Relaxed structures: Ba2OsBiO6

Hydrostatic pressure was applied to Ba2OsBiO6. The atoms and the lattice relaxed at each pressure.

Ba2OsBiO6 (R-3), spin-polarized, not the ground state, relaxed in AM05 (VASP):
{"group": "R-3", "cell": {"a": 6.04, "c": 14.483}, "sites": [["Ba", "6c", 0, 0, 0.2522], ["Bi", "3a", 0, 0, 0], ["O", "18f", 0.03, 0.4622, 0.245], ["Os", "3b", 0, 0, 0.5]]}

Ba2OsBiO6 (R-3), spin-polarized, not the ground state, relaxed in r2SCAN+rVV10 (our DFT code):
{"group": "R-3", "cell": {"a": 6.023, "c": 14.543}, "sites": [["Ba", "6c", 0, 0, 0.2511], ["Bi", "3a", 0, 0, 0], ["O", "18f", 0.0283, 0.4708, 0.2444], ["Os", "3b", 0, 0, 0.5]]}

Ba2OsBiO6 (R-3), spin-polarized, not the ground state, relaxed in mBEEF (VASP):
{"group": "R-3", "cell": {"a": 6.051, "c": 14.628}, "sites": [["Ba", "6c", 0, 0, 0.2513], ["Bi", "3a", 0, 0, 0], ["O", "18f", 0.0291, 0.468, 0.2443], ["Os", "3b", 0, 0, 0.5]]}

Ba2OsBiO6 (R-3), spin-polarized, not the ground state, relaxed in HISS (our DFT code):
{"group": "R-3", "cell": {"a": 5.997, "c": 14.537}, "sites": [["Ba", "6c", 0, 0, 0.251], ["Bi", "3a", 0, 0, 0], ["O", "18f", 0.029, 0.4744, 0.2439], ["Os", "3b", 0, 0, 0.5]]}

Ba2OsBiO6 (R-3), spin-polarized, not the ground state, relaxed in vdW-DF2 (SIESTA):
{"group": "R-3", "cell": {"a": 6.256, "c": 14.949}, "sites": [["Ba", "6c", 0, 0, 0.2523], ["Bi", "3a", 0, 0, 0], ["O", "18f", 0.0322, 0.4592, 0.2447], ["Os", "3b", 0, 0, 0.5]]}

Ba2OsBiO6 (R-3), at 1.5 GPa, spin-polarized, not the ground state, relaxed in HSE06 (our DFT code):
{"group": "R-3", "cell": {"a": 6.005, "c": 14.514}, "sites": [["Ba", "6c", 0, 0, 0.2512], ["Bi", "3a", 0, 0, 0], ["O", "18f", 0.0291, 0.4699, 0.2442], ["Os", "3b", 0, 0, 0.5]]}

Ba2OsBiO6 (R-3), at 1.5 GPa, spin-polarized, not the ground state, relaxed in PBEsol (our DFT code):
{"group": "R-3", "cell": {"a": 6.007, "c": 14.372}, "sites": [["Ba", "6c", 0, 0, 0.252], ["Bi", "3a", 0, 0, 0], ["O", "18f", 0.0303, 0.462, 0.245], ["Os", "3b", 0, 0, 0.5]]}

Ba2OsBiO6 (R-3), at 1.5 GPa, spin-polarized, not the ground state, relaxed in r2SCAN (our DFT code):
{"group": "R-3", "cell": {"a": 6.023, "c": 14.543}, "sites": [["Ba", "6c", 0, 0, 0.2511], ["Bi", "3a", 0, 0, 0], ["O", "18f", 0.0284, 0.4705, 0.2444], ["Os", "3b", 0, 0, 0.5]]}

Ba2OsBiO6 (R-3), at 1.5 GPa, spin-polarized, not the ground state, relaxed in AM05 (VASP):
{"group": "R-3", "cell": {"a": 6.022, "c": 14.415}, "sites": [["Ba", "6c", 0, 0, 0.2521], ["Bi", "3a", 0, 0, 0], ["O", "18f", 0.0298, 0.4612, 0.2451], ["Os", "3b", 0, 0, 0.5]]}

Ba2OsBiO6 (R-3), at 1.5 GPa, spin-polarized, not the ground state, relaxed in r2SCAN+rVV10 (our DFT code):
{"group": "R-3", "cell": {"a": 6.005, "c": 14.482}, "sites": [["Ba", "6c", 0, 0, 0.251], ["Bi", "3a", 0, 0, 0], ["O", "18f", 0.0282, 0.4697, 0.2445], ["Os", "3b", 0, 0, 0.5]]}

Ba2OsBiO6 (R-3), at 1.5 GPa, spin-polarized, not the ground state, relaxed in mBEEF (VASP):
{"group": "R-3", "cell": {"a": 6.031, "c": 14.564}, "sites": [["Ba", "6c", 0, 0, 0.2513], ["Bi", "3a", 0, 0, 0], ["O", "18f", 0.0289, 0.4668, 0.2444], ["Os", "3b", 0, 0, 0.5]]}

Ba2OsBiO6 (R-3), at 1.5 GPa, spin-polarized, not the ground state, relaxed in HISS (our DFT code):
{"group": "R-3", "cell": {"a": 5.981, "c": 14.481}, "sites": [["Ba", "6c", 0, 0, 0.2509], ["Bi", "3a", 0, 0, 0], ["O", "18f", 0.0289, 0.4737, 0.244], ["Os", "3b", 0, 0, 0.5]]}

Ba2OsBiO6 (R-3), at 3 GPa, spin-polarized, not the ground state, relaxed in HSE06 (our DFT code):
{"group": "R-3", "cell": {"a": 5.987, "c": 14.455}, "sites": [["Ba", "6c", 0, 0, 0.2512], ["Bi", "3a", 0, 0, 0], ["O", "18f", 0.0289, 0.4689, 0.2444], ["Os", "3b", 0, 0, 0.5]]}

Ba2OsBiO6 (R-3), at 3 GPa, spin-polarized, not the ground state, relaxed in PBEsol (our DFT code):
{"group": "R-3", "cell": {"a": 5.99, "c": 14.309}, "sites": [["Ba", "6c", 0, 0, 0.2519], ["Bi", "3a", 0, 0, 0], ["O", "18f", 0.0301, 0.4611, 0.2451], ["Os", "3b", 0, 0, 0.5]]}

Ba2OsBiO6 (R-3), at 3 GPa, spin-polarized, not the ground state, relaxed in r2SCAN (our DFT code):
{"group": "R-3", "cell": {"a": 6.005, "c": 14.483}, "sites": [["Ba", "6c", 0, 0, 0.2511], ["Bi", "3a", 0, 0, 0], ["O", "18f", 0.0282, 0.4695, 0.2445], ["Os", "3b", 0, 0, 0.5]]}

Ba2OsBiO6 (R-3), at 3 GPa, spin-polarized, not the ground state, relaxed in AM05 (VASP):
{"group": "R-3", "cell": {"a": 6.004, "c": 14.35}, "sites": [["Ba", "6c", 0, 0, 0.252], ["Bi", "3a", 0, 0, 0], ["O", "18f", 0.0295, 0.4602, 0.2452], ["Os", "3b", 0, 0, 0.5]]}

Ba2OsBiO6 (R-3), at 3 GPa, spin-polarized, not the ground state, relaxed in r2SCAN+rVV10 (our DFT code):
{"group": "R-3", "cell": {"a": 5.988, "c": 14.423}, "sites": [["Ba", "6c", 0, 0, 0.251], ["Bi", "3a", 0, 0, 0], ["O", "18f", 0.028, 0.4687, 0.2446], ["Os", "3b", 0, 0, 0.5]]}

Ba2OsBiO6 (R-3), at 3 GPa, spin-polarized, not the ground state, relaxed in mBEEF (VASP):
{"group": "R-3", "cell": {"a": 6.012, "c": 14.503}, "sites": [["Ba", "6c", 0, 0, 0.2512], ["Bi", "3a", 0, 0, 0], ["O", "18f", 0.0286, 0.4659, 0.2445], ["Os", "3b", 0, 0, 0.5]]}

Ba2OsBiO6 (R-3), at 3 GPa, spin-polarized, not the ground state, relaxed in HISS (our DFT code):
{"group": "R-3", "cell": {"a": 5.964, "c": 14.427}, "sites": [["Ba", "6c", 0, 0, 0.2509], ["Bi", "3a", 0, 0, 0], ["O", "18f", 0.0287, 0.4726, 0.2441], ["Os", "3b", 0, 0, 0.5]]}

Ba2OsBiO6 (R-3), at 6 GPa, spin-polarized, not the ground state, relaxed in HSE06 (our DFT code):
{"group": "R-3", "cell": {"a": 5.955, "c": 14.342}, "sites": [["Ba", "6c", 0, 0, 0.2511], ["Bi", "3a", 0, 0, 0], ["O", "18f", 0.0286, 0.4671, 0.2446], ["Os", "3b", 0, 0, 0.5]]}

Ba2OsBiO6 (R-3), at 6 GPa, spin-polarized, not the ground state, relaxed in PBEsol (our DFT code):
{"group": "R-3", "cell": {"a": 5.958, "c": 14.187}, "sites": [["Ba", "6c", 0, 0, 0.2517], ["Bi", "3a", 0, 0, 0], ["O", "18f", 0.0298, 0.4594, 0.2453], ["Os", "3b", 0, 0, 0.5]]}

Ba2OsBiO6 (R-3), at 6 GPa, spin-polarized, not the ground state, relaxed in r2SCAN (our DFT code):
{"group": "R-3", "cell": {"a": 5.973, "c": 14.37}, "sites": [["Ba", "6c", 0, 0, 0.251], ["Bi", "3a", 0, 0, 0], ["O", "18f", 0.028, 0.4676, 0.2447], ["Os", "3b", 0, 0, 0.5]]}

Ba2OsBiO6 (R-3), at 6 GPa, spin-polarized, not the ground state, relaxed in AM05 (VASP):
{"group": "R-3", "cell": {"a": 5.971, "c": 14.226}, "sites": [["Ba", "6c", 0, 0, 0.2518], ["Bi", "3a", 0, 0, 0], ["O", "18f", 0.0292, 0.4585, 0.2455], ["Os", "3b", 0, 0, 0.5]]}

Ba2OsBiO6 (R-3), at 6 GPa, spin-polarized, not the ground state, relaxed in r2SCAN+rVV10 (our DFT code):
{"group": "R-3", "cell": {"a": 5.957, "c": 14.31}, "sites": [["Ba", "6c", 0, 0, 0.2509], ["Bi", "3a", 0, 0, 0], ["O", "18f", 0.0278, 0.4669, 0.2449], ["Os", "3b", 0, 0, 0.5]]}

Ba2OsBiO6 (R-3), at 6 GPa, spin-polarized, not the ground state, relaxed in mBEEF (VASP):
{"group": "R-3", "cell": {"a": 5.977, "c": 14.387}, "sites": [["Ba", "6c", 0, 0, 0.2511], ["Bi", "3a", 0, 0, 0], ["O", "18f", 0.0282, 0.4641, 0.2447], ["Os", "3b", 0, 0, 0.5]]}

Ba2OsBiO6 (R-3), at 6 GPa, spin-polarized, not the ground state, relaxed in HISS (our DFT code):
{"group": "R-3", "cell": {"a": 5.934, "c": 14.322}, "sites": [["Ba", "6c", 0, 0, 0.2509], ["Bi", "3a", 0, 0, 0], ["O", "18f", 0.0284, 0.4707, 0.2443], ["Os", "3b", 0, 0, 0.5]]}

Ba2OsBiO6 (R-3), at 6 GPa, spin-polarized, not the ground state, relaxed in vdW-DF2 (SIESTA):
{"group": "R-3", "cell": {"a": 6.167, "c": 14.662}, "sites": [["Ba", "6c", 0, 0, 0.2518], ["Bi", "3a", 0, 0, 0], ["O", "18f", 0.031, 0.4571, 0.2451], ["Os", "3b", 0, 0, 0.5]]}
